Relaxed point defects in SbZnNi (F-43m)

Each is one defect in a periodic cell, named by the atoms that it adds and removes. Nearby atoms may have rearranged, and its site needn't be the most stable one. Unless it was free, the lattice is the bulk crystal's, which may come from another functional.

One interstitial H atom (HNi16Sb16Zn16), relaxed in r2SCAN with the lattice free:
49
Lattice="-5.8954 5.8536 5.8955 -5.9017 -5.8661 5.9017 5.9179 -5.8599 5.9241" pbc="T T T"
Zn 0.009 -0.005 2.961
Ni 1.495 -1.488 4.417
Ni -1.472 1.462 4.41
Sb 2.967 -2.956 5.89
Sb -2.948 -2.934 5.88
Zn 0.007 -2.942 5.891
Zn -2.956 -0.007 5.854
Sb 0.01 -0.006 5.868
Sb -5.838 -5.883 5.986
Ni -1.479 -1.463 7.337
Ni -4.457 1.481 7.324
Ni -4.39 -4.379 7.396
Ni 1.474 -4.401 7.384
Zn 0.008 -5.881 8.85
Sb -5.903 -2.937 8.839
Sb 0.01 -2.918 8.848
Zn -5.923 -0.011 8.826
Sb -3.047 -0.023 8.771
Sb -5.899 2.923 8.836
Zn -2.935 2.897 8.836
Sb -2.935 -5.878 8.852
Sb 2.959 -5.865 8.863
Zn -2.922 -2.929 8.851
Zn 2.967 -2.942 8.851
H -1.134 -0.052 9.992
Ni 1.476 -7.349 10.325
Ni -1.459 -4.4 10.316
Ni -10.299 -1.469 10.314
Ni -4.426 -1.47 10.316
Ni -1.471 1.356 10.328
Ni -7.372 1.456 10.307
Zn 0.015 -8.823 11.799
Zn -2.928 -5.88 11.786
Sb 0.005 -5.878 11.793
Sb -8.842 -2.941 11.783
Zn -5.89 -2.944 11.79
Sb -2.932 -2.929 11.789
Zn 0.007 -2.929 11.78
Zn -8.816 -0.013 11.792
Sb -5.901 -0.011 11.794
Zn -2.979 -0.032 11.837
Ni -4.39 -4.403 13.247
Ni -1.461 -7.354 13.264
Ni -7.363 -1.495 13.277
Ni -1.459 -1.47 13.284
Zn -5.753 -5.93 14.611
Sb -2.912 -5.872 14.749
Sb -5.888 -2.968 14.745
Zn -2.932 -2.944 14.748
